Relaxed crystal structures

KAg15Ga16Se24S8 (P1), relaxed in HSE06:
{"group": "P1", "cell": {"a": 12.435, "b": 13.433, "c": 12.125, "alpha": 62.87, "beta": 60.61, "gamma": 76.48}, "sites": [["K", "1a", 0.5947, 0.6116, 0.6452], ["Ag", "1a", 0.882, 0.1328, 0.9944], ["Ag", "1a", 0.116, 0.8683, 0.0085], ["Ag", "1a", 0.38, 0.3817, 0.3716], ["Ag", "1a", 0.6178, 0.1066, 0.3851], ["Ag", "1a", 0.8839, 0.6362, 0.7458], ["Ag", "1a", 0.1136, 0.3657, 0.7573], ["Ag", "1a", 0.38, 0.881, 0.1198], ["Ag", "1a", 0.6191, 0.617, 0.1311], ["Ag", "1a", 0.8841, 0.133, 0.4937], ["Ag", "1a", 0.1211, 0.8641, 0.5056], ["Ag", "1a", 0.376, 0.3749, 0.8787], ["Ag", "1a", 0.6188, 0.125, 0.8797], ["Ag", "1a", 0.8795, 0.6317, 0.2414], ["Ag", "1a", 0.1209, 0.3713, 0.2542], ["Ag", "1a", 0.3798, 0.883, 0.6162], ["Ga", "1a", 0.6265, 0.3741, 0.0139], ["Ga", "1a", 0.876, 0.3696, 0.6346], ["Ga", "1a", 0.1148, 0.6275, 0.3847], ["Ga", "1a", 0.3759, 0.6257, 0.0145], ["Ga", "1a", 0.6226, 0.8851, 0.7629], ["Ga", "1a", 0.8767, 0.877, 0.3816], ["Ga", "1a", 0.1237, 0.1285, 0.1323], ["Ga", "1a", 0.3752, 0.1221, 0.7585], ["Ga", "1a", 0.6197, 0.3697, 0.5021], ["Ga", "1a", 0.8791, 0.3715, 0.133], ["Ga", "1a", 0.1254, 0.6272, 0.8816], ["Ga", "1a", 0.3723, 0.6188, 0.5026], ["Ga", "1a", 0.6252, 0.8807, 0.2492], ["Ga", "1a", 0.8796, 0.874, 0.8806], ["Ga", "1a", 0.1243, 0.1256, 0.6314], ["Ga", "1a", 0.3757, 0.1233, 0.2577], ["Se", "1a", 0.0043, -0.0018, 0.6449], ["Se", "1a", 0.747, 0.2672, 0.6226], ["Se", "1a", 0.7658, 0.4746, 0.7761], ["Se", "1a", 0.5016, 0.2519, 0.0249], ["Se", "1a", 0.2544, 0.5193, -0.0029], ["Se", "1a", 0.2455, 0.7355, 0.1452], ["Se", "1a", -0.0053, 0.4998, 0.3993], ["Se", "1a", 0.7568, 0.7763, 0.3581], ["Se", "1a", 0.7526, 0.9857, 0.5171], ["Se", "1a", 0.4866, 0.7681, 0.7887], ["Se", "1a", 0.2476, 0.0145, 0.7516], ["Se", "1a", 0.2479, 0.2347, 0.8886], ["Se", "1a", 0.0017, 0.0025, 0.1478], ["Se", "1a", 0.7492, 0.2611, 0.1336], ["Se", "1a", 0.7512, 0.4829, 0.2637], ["Se", "1a", 0.5, 0.2405, 0.5195], ["Se", "1a", 0.2401, 0.5151, 0.4996], ["Se", "1a", 0.2559, 0.7311, 0.6371], ["Se", "1a", 0.0033, 0.4995, 0.8983], ["Se", "1a", 0.7489, 0.7683, 0.8769], ["Se", "1a", 0.7531, 0.9887, 0.0074], ["Se", "1a", 0.5016, 0.749, 0.2712], ["Se", "1a", 0.2491, 0.0166, 0.2497], ["Se", "1a", 0.2514, 0.2347, 0.389], ["S", "1a", -0.0006, 0.246, 0.7324], ["S", "1a", 0.5005, 0.4996, 0.1103], ["S", "1a", -0.004, 0.7508, 0.4847], ["S", "1a", 0.4989, 0.0072, 0.862], ["S", "1a", 0.003, 0.2513, 0.2328], ["S", "1a", 0.4748, 0.4756, 0.6107], ["S", "1a", 0.0017, 0.75, 0.9812], ["S", "1a", 0.4987, -0.0019, 0.3558]]}

Ag16ScGa15Se24S8 (P1), relaxed in HSE06:
{"group": "P1", "cell": {"a": 12.5, "b": 13.295, "c": 12.015, "alpha": 63.08, "beta": 61.29, "gamma": 76.96}, "sites": [["Ag", "1a", 0.6183, 0.6174, 0.6323], ["Ag", "1a", 0.8823, 0.136, 0.9891], ["Ag", "1a", 0.1136, 0.871, 0.0063], ["Ag", "1a", 0.3818, 0.3835, 0.3694], ["Ag", "1a", 0.618, 0.1145, 0.3851], ["Ag", "1a", 0.8829, 0.6314, 0.7454], ["Ag", "1a", 0.1182, 0.3662, 0.7589], ["Ag", "1a", 0.3847, 0.8843, 0.1171], ["Ag", "1a", 0.6208, 0.618, 0.1346], ["Ag", "1a", 0.8838, 0.1322, 0.492], ["Ag", "1a", 0.1148, 0.8622, 0.5146], ["Ag", "1a", 0.3846, 0.3815, 0.8697], ["Ag", "1a", 0.6216, 0.1151, 0.8783], ["Ag", "1a", 0.884, 0.6336, 0.2434], ["Ag", "1a", 0.1302, 0.3666, 0.2518], ["Ag", "1a", 0.3846, 0.8835, 0.6175], ["Sc", "1a", 0.6225, 0.3792, 0.009], ["Ga", "1a", 0.884, 0.3745, 0.6223], ["Ga", "1a", 0.1244, 0.6289, 0.3808], ["Ga", "1a", 0.3722, 0.6307, 0.0091], ["Ga", "1a", 0.6248, 0.8771, 0.7566], ["Ga", "1a", 0.8775, 0.8728, 0.3824], ["Ga", "1a", 0.1248, 0.1258, 0.1327], ["Ga", "1a", 0.3776, 0.123, 0.7573], ["Ga", "1a", 0.6251, 0.3773, 0.5063], ["Ga", "1a", 0.8834, 0.3704, 0.1366], ["Ga", "1a", 0.1248, 0.6275, 0.8817], ["Ga", "1a", 0.3777, 0.6225, 0.5081], ["Ga", "1a", 0.625, 0.8771, 0.2565], ["Ga", "1a", 0.8778, 0.8726, 0.8825], ["Ga", "1a", 0.1253, 0.1267, 0.6311], ["Ga", "1a", 0.3744, 0.1164, 0.2598], ["Se", "1a", 0.0011, -0.0004, 0.6476], ["Se", "1a", 0.7514, 0.2655, 0.6233], ["Se", "1a", 0.7606, 0.4865, 0.7515], ["Se", "1a", 0.4976, 0.2402, 0.0255], ["Se", "1a", 0.2527, 0.5184, -0.0028], ["Se", "1a", 0.2474, 0.7422, 0.1388], ["Se", "1a", 0.0085, 0.5002, 0.3886], ["Se", "1a", 0.7494, 0.7653, 0.3755], ["Se", "1a", 0.7534, 0.9844, 0.5145], ["Se", "1a", 0.5014, 0.7503, 0.7722], ["Se", "1a", 0.2497, 0.0151, 0.7504], ["Se", "1a", 0.2526, 0.2342, 0.8898], ["Se", "1a", -0.0015, 0.0018, 0.1478], ["Se", "1a", 0.7564, 0.2621, 0.1322], ["Se", "1a", 0.7548, 0.4846, 0.2642], ["Se", "1a", 0.5015, 0.2501, 0.5219], ["Se", "1a", 0.2479, 0.5164, 0.5015], ["Se", "1a", 0.2537, 0.735, 0.6394], ["Se", "1a", 0.002, 0.4987, 0.8995], ["Se", "1a", 0.7494, 0.765, 0.876], ["Se", "1a", 0.7534, 0.985, 0.0135], ["Se", "1a", 0.501, 0.7502, 0.2729], ["Se", "1a", 0.2446, 0.0095, 0.2562], ["Se", "1a", 0.2567, 0.2317, 0.389], ["S", "1a", 0.0027, 0.2508, 0.7288], ["S", "1a", 0.4922, 0.5103, 0.1121], ["S", "1a", -0.001, 0.7489, 0.4838], ["S", "1a", 0.5009, -0.0007, 0.8569], ["S", "1a", 0.0076, 0.2495, 0.2342], ["S", "1a", 0.5008, 0.4991, 0.6081], ["S", "1a", 0.0006, 0.7497, 0.9824], ["S", "1a", 0.5013, -0.0012, 0.3575]]}

RbAg15Ga16Se24S8 (P1), relaxed in HSE06:
{"group": "P1", "cell": {"a": 12.453, "b": 13.458, "c": 12.141, "alpha": 62.89, "beta": 60.41, "gamma": 76.45}, "sites": [["Rb", "1a", 0.604, 0.5988, 0.6473], ["Ag", "1a", 0.8826, 0.1337, 0.9954], ["Ag", "1a", 0.1163, 0.8678, 0.0083], ["Ag", "1a", 0.3795, 0.3814, 0.3731], ["Ag", "1a", 0.6161, 0.1015, 0.3894], ["Ag", "1a", 0.8878, 0.6424, 0.745], ["Ag", "1a", 0.1128, 0.3654, 0.7569], ["Ag", "1a", 0.3794, 0.8801, 0.1217], ["Ag", "1a", 0.618, 0.6151, 0.1323], ["Ag", "1a", 0.8829, 0.1355, 0.4958], ["Ag", "1a", 0.1203, 0.8633, 0.5056], ["Ag", "1a", 0.373, 0.3724, 0.8838], ["Ag", "1a", 0.6182, 0.1232, 0.8798], ["Ag", "1a", 0.8782, 0.6322, 0.2414], ["Ag", "1a", 0.1203, 0.3714, 0.2549], ["Ag", "1a", 0.3804, 0.8813, 0.6168], ["Ga", "1a", 0.6283, 0.3718, 0.0165], ["Ga", "1a", 0.8773, 0.3681, 0.6359], ["Ga", "1a", 0.1136, 0.6275, 0.3837], ["Ga", "1a", 0.3768, 0.6256, 0.0139], ["Ga", "1a", 0.6219, 0.8853, 0.7636], ["Ga", "1a", 0.8764, 0.8784, 0.3809], ["Ga", "1a", 0.1233, 0.1286, 0.1327], ["Ga", "1a", 0.3744, 0.1219, 0.7587], ["Ga", "1a", 0.617, 0.3695, 0.5023], ["Ga", "1a", 0.8788, 0.3709, 0.1342], ["Ga", "1a", 0.1252, 0.6271, 0.8821], ["Ga", "1a", 0.3702, 0.6192, 0.5023], ["Ga", "1a", 0.6247, 0.882, 0.2475], ["Ga", "1a", 0.8796, 0.8748, 0.8805], ["Ga", "1a", 0.1254, 0.124, 0.6306], ["Ga", "1a", 0.3757, 0.124, 0.2568], ["Se", "1a", 0.0042, -0.002, 0.6439], ["Se", "1a", 0.7439, 0.2697, 0.6244], ["Se", "1a", 0.7803, 0.4679, 0.7838], ["Se", "1a", 0.5035, 0.2521, 0.0239], ["Se", "1a", 0.2543, 0.5199, -0.0027], ["Se", "1a", 0.2457, 0.7355, 0.1445], ["Se", "1a", -0.0074, 0.4998, 0.3998], ["Se", "1a", 0.7581, 0.7799, 0.3536], ["Se", "1a", 0.7535, 0.9862, 0.5181], ["Se", "1a", 0.4878, 0.7679, 0.788], ["Se", "1a", 0.2481, 0.0137, 0.7512], ["Se", "1a", 0.2465, 0.2346, 0.8888], ["Se", "1a", 0.0027, 0.0027, 0.1473], ["Se", "1a", 0.748, 0.2584, 0.1393], ["Se", "1a", 0.7502, 0.4829, 0.2646], ["Se", "1a", 0.5, 0.2387, 0.5191], ["Se", "1a", 0.2378, 0.516, 0.4989], ["Se", "1a", 0.2549, 0.7313, 0.637], ["Se", "1a", 0.0037, 0.4993, 0.8992], ["Se", "1a", 0.7471, 0.7694, 0.8791], ["Se", "1a", 0.7535, 0.9904, 0.0062], ["Se", "1a", 0.5021, 0.7485, 0.2711], ["Se", "1a", 0.2489, 0.0173, 0.2495], ["Se", "1a", 0.2516, 0.2349, 0.3885], ["S", "1a", 0.0007, 0.2437, 0.732], ["S", "1a", 0.5006, 0.4986, 0.1104], ["S", "1a", -0.0049, 0.7511, 0.4835], ["S", "1a", 0.4973, 0.007, 0.8628], ["S", "1a", 0.0026, 0.2514, 0.2338], ["S", "1a", 0.4642, 0.4697, 0.6136], ["S", "1a", 0.0014, 0.7505, 0.9811], ["S", "1a", 0.4972, -0.0022, 0.3556]]}

TlAg15Ga16Se24S8 (P1), relaxed in HSE06:
{"group": "P1", "cell": {"a": 12.444, "b": 13.429, "c": 12.133, "alpha": 62.66, "beta": 60.53, "gamma": 76.49}, "sites": [["Tl", "1a", 0.5904, 0.6044, 0.6576], ["Ag", "1a", 0.8841, 0.1362, 0.9927], ["Ag", "1a", 0.1154, 0.8661, 0.0109], ["Ag", "1a", 0.3814, 0.3829, 0.3714], ["Ag", "1a", 0.6175, 0.1024, 0.3871], ["Ag", "1a", 0.8868, 0.6403, 0.7445], ["Ag", "1a", 0.1132, 0.3629, 0.7595], ["Ag", "1a", 0.3809, 0.883, 0.1195], ["Ag", "1a", 0.6183, 0.6143, 0.1336], ["Ag", "1a", 0.8856, 0.1353, 0.4936], ["Ag", "1a", 0.1193, 0.8614, 0.5091], ["Ag", "1a", 0.3772, 0.379, 0.877], ["Ag", "1a", 0.6205, 0.1226, 0.8831], ["Ag", "1a", 0.8784, 0.6351, 0.2428], ["Ag", "1a", 0.1189, 0.3674, 0.2581], ["Ag", "1a", 0.3796, 0.8835, 0.6165], ["Ga", "1a", 0.6274, 0.3743, 0.0124], ["Ga", "1a", 0.8762, 0.3705, 0.6326], ["Ga", "1a", 0.1155, 0.627, 0.3835], ["Ga", "1a", 0.3761, 0.6258, 0.0135], ["Ga", "1a", 0.6237, 0.8864, 0.7631], ["Ga", "1a", 0.8758, 0.876, 0.383], ["Ga", "1a", 0.1237, 0.1273, 0.132], ["Ga", "1a", 0.3756, 0.1225, 0.758], ["Ga", "1a", 0.6205, 0.3687, 0.5002], ["Ga", "1a", 0.8792, 0.3718, 0.1319], ["Ga", "1a", 0.1257, 0.6268, 0.8821], ["Ga", "1a", 0.3716, 0.6188, 0.5026], ["Ga", "1a", 0.6245, 0.8783, 0.2517], ["Ga", "1a", 0.8795, 0.8738, 0.8815], ["Ga", "1a", 0.1253, 0.125, 0.6311], ["Ga", "1a", 0.3758, 0.1235, 0.2568], ["Se", "1a", 0.0044, -0.0021, 0.6449], ["Se", "1a", 0.7457, 0.2674, 0.6238], ["Se", "1a", 0.772, 0.4739, 0.7753], ["Se", "1a", 0.5024, 0.2525, 0.0232], ["Se", "1a", 0.2524, 0.5189, 0.0001], ["Se", "1a", 0.2479, 0.736, 0.144], ["Se", "1a", -0.0047, 0.5001, 0.397], ["Se", "1a", 0.7509, 0.7723, 0.3686], ["Se", "1a", 0.7546, 0.9862, 0.5167], ["Se", "1a", 0.4881, 0.7697, 0.7874], ["Se", "1a", 0.2474, 0.014, 0.7529], ["Se", "1a", 0.2497, 0.235, 0.8884], ["Se", "1a", 0.0009, 0.0015, 0.1478], ["Se", "1a", 0.7483, 0.2611, 0.1342], ["Se", "1a", 0.7533, 0.4832, 0.2626], ["Se", "1a", 0.5015, 0.2388, 0.5175], ["Se", "1a", 0.239, 0.5147, 0.5001], ["Se", "1a", 0.2566, 0.731, 0.6371], ["Se", "1a", 0.0043, 0.4999, 0.8968], ["Se", "1a", 0.7482, 0.7682, 0.8786], ["Se", "1a", 0.7552, 0.9872, 0.0101], ["Se", "1a", 0.5018, 0.7484, 0.2706], ["Se", "1a", 0.2478, 0.0161, 0.2515], ["Se", "1a", 0.2533, 0.2346, 0.3883], ["S", "1a", -0.0001, 0.246, 0.7304], ["S", "1a", 0.5012, 0.4995, 0.1087], ["S", "1a", -0.0035, 0.75, 0.4837], ["S", "1a", 0.5, 0.0085, 0.8615], ["S", "1a", 0.0029, 0.2507, 0.2316], ["S", "1a", 0.4717, 0.4719, 0.6093], ["S", "1a", 0.0017, 0.7495, 0.9818], ["S", "1a", 0.4984, -0.0026, 0.3552]]}

TlAg15Ga16Se24S8 (P1), relaxed in r2SCANh:
{"group": "P1", "cell": {"a": 12.352, "b": 13.377, "c": 12.139, "alpha": 62.49, "beta": 60.11, "gamma": 76.58}, "sites": [["Tl", "1a", 0.5899, 0.5874, 0.6764], ["Ag", "1a", 0.8871, 0.1456, 0.9908], ["Ag", "1a", 0.1126, 0.8625, 0.0161], ["Ag", "1a", 0.384, 0.3883, 0.3698], ["Ag", "1a", 0.6127, 0.0931, 0.3986], ["Ag", "1a", 0.8931, 0.6514, 0.7424], ["Ag", "1a", 0.1089, 0.3581, 0.7653], ["Ag", "1a", 0.382, 0.8868, 0.119], ["Ag", "1a", 0.6157, 0.6071, 0.1412], ["Ag", "1a", 0.8875, 0.1427, 0.4941], ["Ag", "1a", 0.1162, 0.8558, 0.5151], ["Ag", "1a", 0.378, 0.3816, 0.8751], ["Ag", "1a", 0.6205, 0.1147, 0.8915], ["Ag", "1a", 0.8783, 0.6431, 0.2435], ["Ag", "1a", 0.1181, 0.3635, 0.2617], ["Ag", "1a", 0.3837, 0.8879, 0.614], ["Ga", "1a", 0.6309, 0.3735, 0.0112], ["Ga", "1a", 0.8766, 0.3712, 0.632], ["Ga", "1a", 0.116, 0.6262, 0.3822], ["Ga", "1a", 0.3773, 0.6276, 0.0107], ["Ga", "1a", 0.6246, 0.8868, 0.7625], ["Ga", "1a", 0.8726, 0.8759, 0.3843], ["Ga", "1a", 0.123, 0.1258, 0.1332], ["Ga", "1a", 0.3748, 0.1234, 0.7577], ["Ga", "1a", 0.6206, 0.3693, 0.4997], ["Ga", "1a", 0.8787, 0.3727, 0.1322], ["Ga", "1a", 0.127, 0.6265, 0.8824], ["Ga", "1a", 0.37, 0.6203, 0.5017], ["Ga", "1a", 0.6244, 0.8765, 0.2531], ["Ga", "1a", 0.8793, 0.8749, 0.882], ["Ga", "1a", 0.1273, 0.1235, 0.6296], ["Ga", "1a", 0.3758, 0.1256, 0.2541], ["Se", "1a", 0.0048, -0.0023, 0.6434], ["Se", "1a", 0.7408, 0.2686, 0.6294], ["Se", "1a", 0.7864, 0.4722, 0.778], ["Se", "1a", 0.5045, 0.254, 0.0192], ["Se", "1a", 0.2518, 0.5189, 0.0017], ["Se", "1a", 0.2507, 0.7368, 0.1428], ["Se", "1a", -0.0048, 0.5004, 0.3945], ["Se", "1a", 0.7413, 0.7692, 0.3813], ["Se", "1a", 0.759, 0.9878, 0.5171], ["Se", "1a", 0.4921, 0.7697, 0.7823], ["Se", "1a", 0.2458, 0.0133, 0.7555], ["Se", "1a", 0.25, 0.2349, 0.8893], ["Se", "1a", -0.001, 0.0011, 0.1477], ["Se", "1a", 0.7439, 0.26, 0.1423], ["Se", "1a", 0.7571, 0.4846, 0.2631], ["Se", "1a", 0.5017, 0.2391, 0.5162], ["Se", "1a", 0.2353, 0.5148, 0.5032], ["Se", "1a", 0.2591, 0.7321, 0.637], ["Se", "1a", 0.0054, 0.5003, 0.8959], ["Se", "1a", 0.7441, 0.7691, 0.8844], ["Se", "1a", 0.7602, 0.9873, 0.013], ["Se", "1a", 0.5017, 0.7486, 0.2684], ["Se", "1a", 0.2452, 0.016, 0.2545], ["Se", "1a", 0.2569, 0.2358, 0.3873], ["S", "1a", 0.0006, 0.2447, 0.7274], ["S", "1a", 0.5022, 0.4997, 0.1048], ["S", "1a", -0.0036, 0.7505, 0.4801], ["S", "1a", 0.5, 0.0092, 0.8596], ["S", "1a", 0.0029, 0.2508, 0.2302], ["S", "1a", 0.4696, 0.4727, 0.6066], ["S", "1a", 0.0015, 0.7495, 0.9809], ["S", "1a", 0.498, -0.0016, 0.3517]]}

Ag2Ga2Se3S (C2), relaxed in r2SCANh:
{"group": "C2", "cell": {"a": 12.239, "b": 6.011, "c": 5.899, "beta": 118.44}, "sites": [["Ag", "4c", 0.1154, 0, 0.8372], ["Ga", "4c", 0.124, 0.4917, 0.377], ["Se", "2a", 0, 0.7134, 0], ["Se", "4c", 0.2449, 0.2351, 0.2744], ["S", "2b", 0, 0.295, 0.5]]}

NaAg15Ga16Se24S8 (P1), relaxed in HSE06:
{"group": "P1", "cell": {"a": 12.426, "b": 13.344, "c": 12.06, "alpha": 63.04, "beta": 60.91, "gamma": 76.7}, "sites": [["Na", "1a", 0.6112, 0.6164, 0.6354], ["Ag", "1a", 0.8818, 0.133, 0.9936], ["Ag", "1a", 0.1173, 0.8673, 0.008], ["Ag", "1a", 0.3809, 0.3826, 0.3694], ["Ag", "1a", 0.6176, 0.1122, 0.3843], ["Ag", "1a", 0.8809, 0.6331, 0.7439], ["Ag", "1a", 0.1162, 0.3661, 0.7587], ["Ag", "1a", 0.3812, 0.8826, 0.1184], ["Ag", "1a", 0.619, 0.6167, 0.1322], ["Ag", "1a", 0.8839, 0.1333, 0.4923], ["Ag", "1a", 0.1192, 0.8651, 0.5077], ["Ag", "1a", 0.3818, 0.3819, 0.8685], ["Ag", "1a", 0.6178, 0.1206, 0.882], ["Ag", "1a", 0.8802, 0.6336, 0.2432], ["Ag", "1a", 0.1188, 0.369, 0.2568], ["Ag", "1a", 0.3831, 0.8819, 0.6184], ["Ga", "1a", 0.6241, 0.3755, 0.0107], ["Ga", "1a", 0.8762, 0.371, 0.6343], ["Ga", "1a", 0.12, 0.6273, 0.3833], ["Ga", "1a", 0.3766, 0.6238, 0.0105], ["Ga", "1a", 0.6233, 0.8805, 0.7595], ["Ga", "1a", 0.8768, 0.875, 0.3817], ["Ga", "1a", 0.1238, 0.1279, 0.1318], ["Ga", "1a", 0.3763, 0.1226, 0.7578], ["Ga", "1a", 0.6224, 0.3739, 0.5049], ["Ga", "1a", 0.8779, 0.3724, 0.1324], ["Ga", "1a", 0.1243, 0.6272, 0.8818], ["Ga", "1a", 0.3753, 0.6211, 0.5053], ["Ga", "1a", 0.6237, 0.8789, 0.2535], ["Ga", "1a", 0.878, 0.8731, 0.8819], ["Ga", "1a", 0.1238, 0.1264, 0.632], ["Ga", "1a", 0.376, 0.1229, 0.2579], ["Se", "1a", 0.0019, -0.0009, 0.6466], ["Se", "1a", 0.7482, 0.2653, 0.6246], ["Se", "1a", 0.7544, 0.4802, 0.7695], ["Se", "1a", 0.4997, 0.251, 0.0238], ["Se", "1a", 0.2508, 0.5165, -0.0005], ["Se", "1a", 0.2495, 0.735, 0.1417], ["Se", "1a", -0.0026, 0.4999, 0.3989], ["Se", "1a", 0.7504, 0.7705, 0.3697], ["Se", "1a", 0.7524, 0.9855, 0.5154], ["Se", "1a", 0.4978, 0.7551, 0.7786], ["Se", "1a", 0.2485, 0.0147, 0.7511], ["Se", "1a", 0.2512, 0.235, 0.8889], ["Se", "1a", 0.001, 0.0011, 0.1471], ["Se", "1a", 0.7485, 0.2633, 0.1294], ["Se", "1a", 0.7523, 0.484, 0.264], ["Se", "1a", 0.5, 0.2465, 0.5211], ["Se", "1a", 0.245, 0.5149, 0.501], ["Se", "1a", 0.2541, 0.7333, 0.6385], ["Se", "1a", 0.0008, 0.5002, 0.8973], ["Se", "1a", 0.749, 0.7662, 0.876], ["Se", "1a", 0.7522, 0.9865, 0.0114], ["Se", "1a", 0.5005, 0.7498, 0.2713], ["Se", "1a", 0.2481, 0.0155, 0.251], ["Se", "1a", 0.2514, 0.2348, 0.3895], ["S", "1a", 0, 0.2483, 0.7329], ["S", "1a", 0.5001, 0.4996, 0.1095], ["S", "1a", -0.0018, 0.7504, 0.4835], ["S", "1a", 0.4996, 0.0028, 0.8594], ["S", "1a", 0.0016, 0.2507, 0.2322], ["S", "1a", 0.4942, 0.4929, 0.6062], ["S", "1a", 0.0007, 0.7498, 0.9825], ["S", "1a", 0.4989, -0.0011, 0.3574]]}

Ag16Ga15AlSe24S8 (P1), relaxed in HSE06:
{"group": "P1", "cell": {"a": 12.434, "b": 13.287, "c": 12.004, "alpha": 63.14, "beta": 61.13, "gamma": 76.91}, "sites": [["Ag", "1a", 0.6183, 0.6174, 0.6323], ["Ag", "1a", 0.8816, 0.1357, 0.9912], ["Ag", "1a", 0.1184, 0.8668, 0.007], ["Ag", "1a", 0.3846, 0.3848, 0.3638], ["Ag", "1a", 0.6184, 0.1166, 0.3811], ["Ag", "1a", 0.8821, 0.6344, 0.7407], ["Ag", "1a", 0.1184, 0.3673, 0.7564], ["Ag", "1a", 0.3831, 0.8853, 0.1152], ["Ag", "1a", 0.6184, 0.6167, 0.1317], ["Ag", "1a", 0.8832, 0.1349, 0.4901], ["Ag", "1a", 0.1183, 0.8671, 0.5064], ["Ag", "1a", 0.3847, 0.3842, 0.8659], ["Ag", "1a", 0.6188, 0.1175, 0.881], ["Ag", "1a", 0.8833, 0.6351, 0.2401], ["Ag", "1a", 0.1182, 0.367, 0.2566], ["Ag", "1a", 0.3825, 0.8853, 0.6153], ["Al", "1a", 0.6233, 0.3789, 0.0054], ["Ga", "1a", 0.8771, 0.374, 0.6307], ["Ga", "1a", 0.1242, 0.6278, 0.38], ["Ga", "1a", 0.3771, 0.624, 0.0048], ["Ga", "1a", 0.6241, 0.8785, 0.7546], ["Ga", "1a", 0.8775, 0.8738, 0.3802], ["Ga", "1a", 0.1242, 0.1284, 0.1291], ["Ga", "1a", 0.3774, 0.1243, 0.7549], ["Ga", "1a", 0.6243, 0.3782, 0.5047], ["Ga", "1a", 0.8771, 0.3738, 0.1302], ["Ga", "1a", 0.1242, 0.6281, 0.8793], ["Ga", "1a", 0.3775, 0.6235, 0.5054], ["Ga", "1a", 0.6241, 0.8778, 0.2548], ["Ga", "1a", 0.8774, 0.8739, 0.8802], ["Ga", "1a", 0.124, 0.1285, 0.6298], ["Ga", "1a", 0.3774, 0.124, 0.255], ["Se", "1a", 0.0008, 0.0012, 0.6448], ["Se", "1a", 0.7489, 0.2662, 0.624], ["Se", "1a", 0.7515, 0.4845, 0.7644], ["Se", "1a", 0.5028, 0.2513, 0.0204], ["Se", "1a", 0.2485, 0.5158, -0.001], ["Se", "1a", 0.2532, 0.7358, 0.1372], ["Se", "1a", 0.0006, 0.5009, 0.3951], ["Se", "1a", 0.7484, 0.7659, 0.3745], ["Se", "1a", 0.7531, 0.9861, 0.5118], ["Se", "1a", 0.5004, 0.7516, 0.7697], ["Se", "1a", 0.2482, 0.0162, 0.7495], ["Se", "1a", 0.2534, 0.2365, 0.8866], ["Se", "1a", 0.0005, 0.0012, 0.1446], ["Se", "1a", 0.7467, 0.2678, 0.124], ["Se", "1a", 0.7532, 0.4861, 0.2619], ["Se", "1a", 0.5014, 0.2509, 0.5194], ["Se", "1a", 0.2492, 0.5155, 0.4987], ["Se", "1a", 0.2531, 0.736, 0.6367], ["Se", "1a", 0.0005, 0.501, 0.8948], ["Se", "1a", 0.7483, 0.7662, 0.8743], ["Se", "1a", 0.7529, 0.9859, 0.0122], ["Se", "1a", 0.5007, 0.7508, 0.2698], ["Se", "1a", 0.2483, 0.0163, 0.2491], ["Se", "1a", 0.2531, 0.2361, 0.3869], ["S", "1a", 0.0005, 0.2511, 0.7307], ["S", "1a", 0.5021, 0.5007, 0.1028], ["S", "1a", 0.0007, 0.7507, 0.4804], ["S", "1a", 0.5007, 0.0014, 0.8551], ["S", "1a", 0.0006, 0.2511, 0.2299], ["S", "1a", 0.5011, 0.501, 0.6053], ["S", "1a", 0.001, 0.751, 0.9799], ["S", "1a", 0.5004, 0.0007, 0.3552]]}

Ag16InGa15Se24S8 (P1), relaxed in HSE06:
{"group": "P1", "cell": {"a": 12.497, "b": 13.293, "c": 12.03, "alpha": 63.09, "beta": 61.24, "gamma": 76.96}, "sites": [["Ag", "1a", 0.6183, 0.6174, 0.6323], ["Ag", "1a", 0.8886, 0.1326, 0.989], ["Ag", "1a", 0.1165, 0.8687, 0.0087], ["Ag", "1a", 0.3789, 0.383, 0.3759], ["Ag", "1a", 0.6178, 0.1148, 0.3899], ["Ag", "1a", 0.8888, 0.6357, 0.745], ["Ag", "1a", 0.118, 0.3658, 0.7613], ["Ag", "1a", 0.385, 0.8846, 0.1186], ["Ag", "1a", 0.62, 0.6189, 0.1366], ["Ag", "1a", 0.8834, 0.1338, 0.495], ["Ag", "1a", 0.1164, 0.8635, 0.5152], ["Ag", "1a", 0.3795, 0.3856, 0.8671], ["Ag", "1a", 0.62, 0.1138, 0.8838], ["Ag", "1a", 0.8836, 0.6333, 0.2449], ["Ag", "1a", 0.1262, 0.3661, 0.2567], ["Ag", "1a", 0.3864, 0.8835, 0.6188], ["In", "1a", 0.6263, 0.3768, 0.0075], ["Ga", "1a", 0.8824, 0.3747, 0.6267], ["Ga", "1a", 0.1251, 0.629, 0.3818], ["Ga", "1a", 0.3755, 0.6268, 0.011], ["Ga", "1a", 0.6253, 0.8762, 0.7586], ["Ga", "1a", 0.8781, 0.8729, 0.3842], ["Ga", "1a", 0.1252, 0.1258, 0.1352], ["Ga", "1a", 0.3777, 0.122, 0.7596], ["Ga", "1a", 0.625, 0.3772, 0.5085], ["Ga", "1a", 0.882, 0.3708, 0.1374], ["Ga", "1a", 0.1252, 0.6279, 0.8839], ["Ga", "1a", 0.3775, 0.6239, 0.5093], ["Ga", "1a", 0.6254, 0.8782, 0.258], ["Ga", "1a", 0.8781, 0.8728, 0.8843], ["Ga", "1a", 0.1256, 0.1266, 0.6326], ["Ga", "1a", 0.3759, 0.1187, 0.2608], ["Se", "1a", 0.001, -0.0002, 0.6493], ["Se", "1a", 0.7496, 0.2658, 0.6276], ["Se", "1a", 0.7635, 0.4927, 0.7498], ["Se", "1a", 0.4928, 0.2433, 0.0238], ["Se", "1a", 0.2512, 0.5173, 0.0013], ["Se", "1a", 0.2508, 0.7396, 0.14], ["Se", "1a", 0.0066, 0.5006, 0.3923], ["Se", "1a", 0.7499, 0.766, 0.3764], ["Se", "1a", 0.7544, 0.984, 0.517], ["Se", "1a", 0.5024, 0.7489, 0.7743], ["Se", "1a", 0.2498, 0.0145, 0.7521], ["Se", "1a", 0.2519, 0.2331, 0.8918], ["Se", "1a", 0.0013, 0.0001, 0.1498], ["Se", "1a", 0.759, 0.2569, 0.134], ["Se", "1a", 0.754, 0.4842, 0.2661], ["Se", "1a", 0.5006, 0.2501, 0.5249], ["Se", "1a", 0.2467, 0.5173, 0.5047], ["Se", "1a", 0.254, 0.7356, 0.6416], ["Se", "1a", 0.0028, 0.4988, 0.9012], ["Se", "1a", 0.7496, 0.7649, 0.8786], ["Se", "1a", 0.7541, 0.9854, 0.015], ["Se", "1a", 0.5011, 0.7514, 0.2746], ["Se", "1a", 0.2465, 0.0108, 0.2571], ["Se", "1a", 0.2559, 0.2328, 0.3908], ["S", "1a", 0.0031, 0.251, 0.7302], ["S", "1a", 0.4931, 0.5068, 0.1178], ["S", "1a", 0.0011, 0.7501, 0.4835], ["S", "1a", 0.5014, -0.0011, 0.8584], ["S", "1a", 0.0058, 0.2492, 0.2361], ["S", "1a", 0.5009, 0.5002, 0.6084], ["S", "1a", 0.0007, 0.75, 0.9845], ["S", "1a", 0.5023, 0.0005, 0.3586]]}
